Relaxed point defects in CoPSe (Pbca)

Each is one defect in a periodic cell, named by the atoms that it adds and removes. Nearby atoms may have rearranged, and its site needn't be the most stable one. Unless it was free, the lattice is the bulk crystal's, which may come from another functional.

P in place of one Se atom (Co64P65Se63, charge -1), relaxed in r2SCAN:
192
Lattice="-11.1524 0 11.1916 -11.1524 0 -11.1916 -11.1524 -11.319 0" pbc="T T T"
P -14.644 -3.851 -10.46
P -20.232 -9.522 -10.442
Co -22.222 -10.315 -9.799
Co -19.597 -7.481 -9.845
Co -16.656 -4.647 -9.847
Co -14.014 -1.815 -9.846
Se -17.391 -8.094 -9.217
Se -11.808 -2.424 -9.212
P -21.65 -10.924 -7.563
Se -20.189 -8.114 -7.569
Se -16.073 -5.262 -7.568
Se -14.592 -2.428 -7.563
Co -19.486 -10.319 -6.957
Co -25.026 -10.306 -6.943
Co -22.38 -7.479 -6.938
Co -16.805 -7.479 -6.939
Co -19.445 -4.65 -6.937
Co -13.868 -4.648 -6.938
Co -16.805 -1.818 -6.937
Co -11.212 -1.771 -6.95
P -22.95 -9.581 -6.379
P -17.448 -9.514 -6.33
P -18.82 -6.692 -6.326
P -13.237 -6.679 -6.322
P -17.433 -3.855 -6.322
P -11.852 -3.837 -6.331
P -13.214 -0.997 -6.333
P -7.684 -1.014 -6.33
P -25.792 -10.29 -4.875
P -20.25 -10.312 -4.904
P -21.607 -7.477 -4.875
P -16.028 -7.466 -4.872
P -20.223 -4.641 -4.869
P -14.643 -4.636 -4.87
P -16.021 -1.804 -4.871
P -10.449 -1.793 -4.884
Co -22.233 -9.507 -4.258
Co -16.658 -9.497 -4.256
Co -19.595 -6.675 -4.255
Co -14.016 -6.671 -4.254
Co -16.653 -3.841 -4.254
Co -11.076 -3.832 -4.257
Co -14.011 -1.007 -4.258
Co -8.444 -1.01 -4.253
Se -24.434 -8.885 -3.628
Se -18.871 -8.894 -3.634
Se -13.285 -8.885 -3.62
Se -22.964 -6.058 -3.622
Se -17.389 -6.059 -3.622
Se -11.812 -6.053 -3.622
Se -18.86 -3.226 -3.622
Se -13.282 -3.222 -3.625
Se -7.709 -3.224 -3.621
Se -17.387 -0.396 -3.622
Se -11.811 -0.394 -3.621
Se -6.237 -0.393 -3.625
Se -27.226 -8.887 -1.97
Se -21.649 -8.887 -1.974
Se -16.072 -8.887 -1.973
Se -25.755 -6.056 -1.971
Se -20.179 -6.059 -1.973
Se -14.6 -6.058 -1.972
Se -9.026 -6.058 -1.97
Se -21.646 -3.225 -1.967
Se -16.071 -3.227 -1.973
Se -10.495 -3.225 -1.973
Se -20.179 -0.396 -1.967
Se -14.6 -0.397 -1.976
Se -9.026 -0.396 -1.974
Se -3.447 -0.396 -1.971
Co -25.021 -9.501 -1.341
Co -19.444 -9.502 -1.342
Co -13.866 -9.502 -1.338
Co -22.382 -6.672 -1.339
Co -16.804 -6.674 -1.34
Co -11.23 -6.673 -1.339
Co -19.442 -3.843 -1.34
Co -13.867 -3.841 -1.34
Co -8.29 -3.842 -1.339
Co -16.804 -1.012 -1.34
Co -11.229 -1.012 -1.34
Co -5.651 -1.011 -1.341
P -28.591 -10.297 -0.72
P -23.01 -10.294 -0.728
P -17.433 -10.294 -0.728
P -11.854 -10.29 -0.705
P -24.392 -7.465 -0.727
P -18.815 -7.466 -0.729
P -13.238 -7.468 -0.723
P -23.009 -4.635 -0.725
P -17.433 -4.638 -0.728
P -11.856 -4.635 -0.726
P -6.281 -4.636 -0.724
P -18.815 -1.805 -0.726
P -13.24 -1.804 -0.727
P -7.662 -1.804 -0.727
P -25.8 -9.514 0.728
P -20.223 -9.513 0.726
P -14.639 -9.518 0.732
P -27.18 -6.684 0.73
P -21.604 -6.681 0.729
P -16.023 -6.685 0.728
P -10.454 -6.69 0.732
P -20.223 -3.853 0.729
P -14.645 -3.855 0.729
P -9.07 -3.855 0.729
P -16.028 -1.023 0.729
P -10.451 -1.023 0.728
P -4.871 -1.021 0.73
P -21.598 -1.01 0.752
Co -27.81 -10.309 1.346
Co -22.233 -10.306 1.342
Co -16.655 -10.306 1.343
Co -25.169 -7.478 1.342
Co -19.595 -7.477 1.341
Co -14.014 -7.479 1.345
Co -22.232 -4.646 1.344
Co -16.655 -4.649 1.341
Co -11.079 -4.648 1.343
Co -19.589 -1.82 1.341
Co -14.017 -1.818 1.343
Co -8.441 -1.817 1.341
Se -30.022 -10.927 1.983
Se -24.436 -10.921 1.974
Se -18.86 -10.921 1.973
Se -13.269 -10.92 1.991
Se -22.965 -8.092 1.974
Se -17.389 -8.092 1.973
Se -11.807 -8.098 1.992
Se -24.435 -5.261 1.975
Se -18.86 -5.262 1.974
Se -13.283 -5.263 1.975
Se -7.708 -5.263 1.975
Se -17.388 -2.433 1.975
Se -11.813 -2.433 1.974
Se -6.235 -2.432 1.973
Se -27.227 -10.921 3.624
Se -21.651 -10.922 3.624
Se -16.074 -10.921 3.622
Se -25.753 -8.093 3.624
Se -20.177 -8.093 3.623
Se -14.598 -8.093 3.625
Se -21.65 -5.263 3.625
Se -16.074 -5.262 3.625
Se -10.497 -5.265 3.623
Se -20.188 -2.42 3.615
Se -14.603 -2.433 3.624
Se -9.024 -2.434 3.623
Co -25.02 -10.308 4.255
Co -19.446 -10.308 4.255
Co -22.381 -7.479 4.255
Co -16.808 -7.478 4.254
Co -13.867 -4.65 4.256
Co -19.447 -4.644 4.254
Co -16.81 -1.815 4.254
Co -11.229 -1.819 4.255
P -23.011 -9.513 4.871
P -17.435 -9.513 4.87
P -18.816 -6.679 4.87
P -13.232 -6.69 4.871
P -11.857 -3.856 4.871
P -17.438 -3.848 4.87
P -13.239 -1.023 4.871
P -7.662 -1.022 4.871
P -25.802 -10.295 6.322
P -20.223 -10.294 6.325
P -21.605 -7.465 6.325
P -16.027 -7.466 6.322
P -20.224 -4.633 6.321
P -14.646 -4.637 6.323
P -16.029 -1.803 6.322
P -10.452 -1.805 6.325
Co -22.233 -9.5 6.939
Co -16.657 -9.499 6.939
Co -19.595 -6.67 6.938
Co -14.019 -6.671 6.939
Co -16.656 -3.839 6.94
Co -11.079 -3.841 6.94
Co -14.016 -1.01 6.939
Co -8.441 -1.01 6.94
Se -18.863 -8.885 7.575
Se -17.389 -6.055 7.57
Se -13.284 -3.225 7.573
Se -11.81 -0.395 7.576
Se -21.651 -8.889 9.224
Se -16.071 -3.226 9.222
Co -19.448 -9.503 9.861
Co -16.807 -6.673 9.853
Co -13.866 -3.839 9.855
Co -11.225 -1.008 9.864
P -18.819 -7.467 10.471
P -13.234 -1.8 10.471
